Relaxed structures from a DFT study of Sn on Rh's site in Rh (Fm-3m)

They can include metastable forms and reference structures, such as a clean host or a free molecule. Learned potentials proposed many of the starting structures, and made any amorphous part.

A periodic cell (Rh215Sn), relaxed in r2SCAN:
216
Lattice="0 11.4064 11.4064 11.4064 0 11.4064 11.4064 11.4064 0" pbc="T T T"
Sn 0 0 0
Rh 1.932 1.932 0
Rh 3.82 3.82 0
Rh 5.703 5.703 0
Rh 7.587 7.587 0
Rh 9.474 9.474 0
Rh 1.932 0 1.932
Rh 0 1.932 1.932
Rh 3.807 1.905 1.905
Rh 1.905 3.807 1.905
Rh 5.706 3.803 1.903
Rh 3.803 5.706 1.903
Rh 7.604 5.7 1.903
Rh 5.7 7.604 1.903
Rh 9.501 7.599 1.905
Rh 7.599 9.501 1.905
Rh 11.406 9.474 1.932
Rh 9.474 11.406 1.932
Rh 3.82 0 3.82
Rh 1.905 1.905 3.807
Rh 5.706 1.903 3.803
Rh 0 3.82 3.82
Rh 3.802 3.802 3.802
Rh 7.604 3.802 3.802
Rh 1.903 5.706 3.803
Rh 5.703 5.703 3.803
Rh 9.503 5.7 3.803
Rh 3.802 7.604 3.802
Rh 7.604 7.604 3.802
Rh 11.406 7.587 3.82
Rh 5.7 9.503 3.803
Rh 9.501 9.501 3.807
Rh 7.587 11.406 3.82
Rh 11.406 11.406 3.801
Rh 5.703 0 5.703
Rh 3.803 1.903 5.706
Rh 7.604 1.903 5.7
Rh 1.903 3.803 5.706
Rh 5.703 3.803 5.703
Rh 9.503 3.803 5.7
Rh 0 5.703 5.703
Rh 3.803 5.703 5.703
Rh 7.603 5.703 5.703
Rh 11.406 5.703 5.703
Rh 1.903 7.604 5.7
Rh 5.703 7.603 5.703
Rh 9.503 7.604 5.706
Rh 13.31 7.604 5.706
Rh 3.803 9.503 5.7
Rh 7.604 9.503 5.706
Rh 11.406 9.505 5.703
Rh 15.209 9.503 5.706
Rh 5.703 11.406 5.703
Rh 9.505 11.406 5.703
Rh 13.308 11.406 5.703
Rh 7.604 13.31 5.706
Rh 11.406 13.308 5.703
Rh 9.503 15.209 5.706
Rh 7.587 0 7.587
Rh 5.7 1.903 7.604
Rh 9.501 1.905 7.599
Rh 3.802 3.802 7.604
Rh 7.604 3.802 7.604
Rh 11.406 3.82 7.587
Rh 1.903 5.7 7.604
Rh 5.703 5.703 7.603
Rh 9.503 5.706 7.604
Rh 13.31 5.706 7.604
Rh 0 7.587 7.587
Rh 3.802 7.604 7.604
Rh 7.604 7.604 7.604
Rh 11.406 7.606 7.606
Rh 15.209 7.604 7.604
Rh 1.905 9.501 7.599
Rh 5.706 9.503 7.604
Rh 9.506 9.506 7.605
Rh 13.307 9.506 7.605
Rh 17.107 9.503 7.604
Rh 3.82 11.406 7.587
Rh 7.606 11.406 7.606
Rh 11.406 11.406 7.606
Rh 15.207 11.406 7.606
Rh 5.706 13.31 7.604
Rh 9.506 13.307 7.605
Rh 13.307 13.307 7.605
Rh 7.604 15.209 7.604
Rh 11.406 15.207 7.606
Rh 9.503 17.107 7.604
Rh 9.474 0 9.474
Rh 7.599 1.905 9.501
Rh 11.406 1.932 9.474
Rh 5.7 3.803 9.503
Rh 9.501 3.807 9.501
Rh 3.803 5.7 9.503
Rh 7.604 5.706 9.503
Rh 11.406 5.703 9.505
Rh 15.209 5.706 9.503
Rh 1.905 7.599 9.501
Rh 5.706 7.604 9.503
Rh 9.506 7.605 9.506
Rh 13.307 7.605 9.506
Rh 17.107 7.604 9.503
Rh 0 9.474 9.474
Rh 3.807 9.501 9.501
Rh 7.605 9.506 9.506
Rh 11.406 9.506 9.506
Rh 15.208 9.506 9.506
Rh 1.932 11.406 9.474
Rh 5.703 11.406 9.505
Rh 9.506 11.406 9.506
Rh 13.307 11.406 9.506
Rh 17.11 11.406 9.505
Rh 7.605 13.307 9.506
Rh 11.406 13.307 9.506
Rh 15.208 13.307 9.506
Rh 5.706 15.209 9.503
Rh 9.506 15.208 9.506
Rh 13.307 15.208 9.506
Rh 7.604 17.107 9.503
Rh 11.406 17.11 9.505
Rh 9.474 1.932 11.406
Rh 7.587 3.82 11.406
Rh 11.406 3.801 11.406
Rh 5.703 5.703 11.406
Rh 9.505 5.703 11.406
Rh 13.308 5.703 11.406
Rh 3.82 7.587 11.406
Rh 7.606 7.606 11.406
Rh 11.406 7.606 11.406
Rh 15.207 7.606 11.406
Rh 1.932 9.474 11.406
Rh 5.703 9.505 11.406
Rh 9.506 9.506 11.406
Rh 13.307 9.506 11.406
Rh 17.11 9.505 11.406
Rh 3.801 11.406 11.406
Rh 7.606 11.406 11.406
Rh 11.406 11.406 11.406
Rh 15.207 11.406 11.406
Rh 19.012 11.406 11.406
Rh 5.703 13.308 11.406
Rh 9.506 13.307 11.406
Rh 13.307 13.307 11.406
Rh 17.11 13.308 11.406
Rh 7.606 15.207 11.406
Rh 11.406 15.207 11.406
Rh 15.207 15.207 11.406
Rh 9.505 17.11 11.406
Rh 13.308 17.11 11.406
Rh 11.406 19.012 11.406
Rh 7.604 5.706 13.31
Rh 11.406 5.703 13.308
Rh 5.706 7.604 13.31
Rh 9.506 7.605 13.307
Rh 13.307 7.605 13.307
Rh 7.605 9.506 13.307
Rh 11.406 9.506 13.307
Rh 15.208 9.506 13.307
Rh 5.703 11.406 13.308
Rh 9.506 11.406 13.307
Rh 13.307 11.406 13.307
Rh 17.11 11.406 13.308
Rh 7.605 13.307 13.307
Rh 11.406 13.307 13.307
Rh 15.208 13.307 13.307
Rh 19.006 13.312 13.312
Rh 9.506 15.208 13.307
Rh 13.307 15.208 13.307
Rh 17.107 15.209 13.31
Rh 20.908 15.214 13.312
Rh 11.406 17.11 13.308
Rh 15.209 17.107 13.31
Rh 13.312 19.006 13.312
Rh 15.214 20.908 13.312
Rh 9.503 5.706 15.209
Rh 7.604 7.604 15.209
Rh 11.406 7.606 15.207
Rh 5.706 9.503 15.209
Rh 9.506 9.506 15.208
Rh 13.307 9.506 15.208
Rh 7.606 11.406 15.207
Rh 11.406 11.406 15.207
Rh 15.207 11.406 15.207
Rh 9.506 13.307 15.208
Rh 13.307 13.307 15.208
Rh 17.107 13.31 15.209
Rh 20.908 13.312 15.214
Rh 11.406 15.207 15.207
Rh 15.209 15.209 15.209
Rh 19.01 15.209 15.209
Rh 13.31 17.107 15.209
Rh 17.11 17.11 15.21
Rh 15.209 19.01 15.209
Rh 13.312 20.908 15.214
Rh 9.503 7.604 17.107
Rh 7.604 9.503 17.107
Rh 11.406 9.505 17.11
Rh 9.505 11.406 17.11
Rh 13.308 11.406 17.11
Rh 11.406 13.308 17.11
Rh 15.209 13.31 17.107
Rh 13.31 15.209 17.107
Rh 17.11 15.21 17.11
Rh 15.21 17.11 17.11
Rh 19.01 17.11 17.11
Rh 17.11 19.01 17.11
Rh 11.406 11.406 19.012
Rh 13.312 13.312 19.006
Rh 15.209 15.209 19.01
Rh 17.11 17.11 19.01
Rh 19.01 19.01 19.01
Rh 20.908 20.908 19.006
Rh 15.214 13.312 20.908
Rh 13.312 15.214 20.908
Rh 20.908 19.006 20.908
Rh 19.006 20.908 20.908
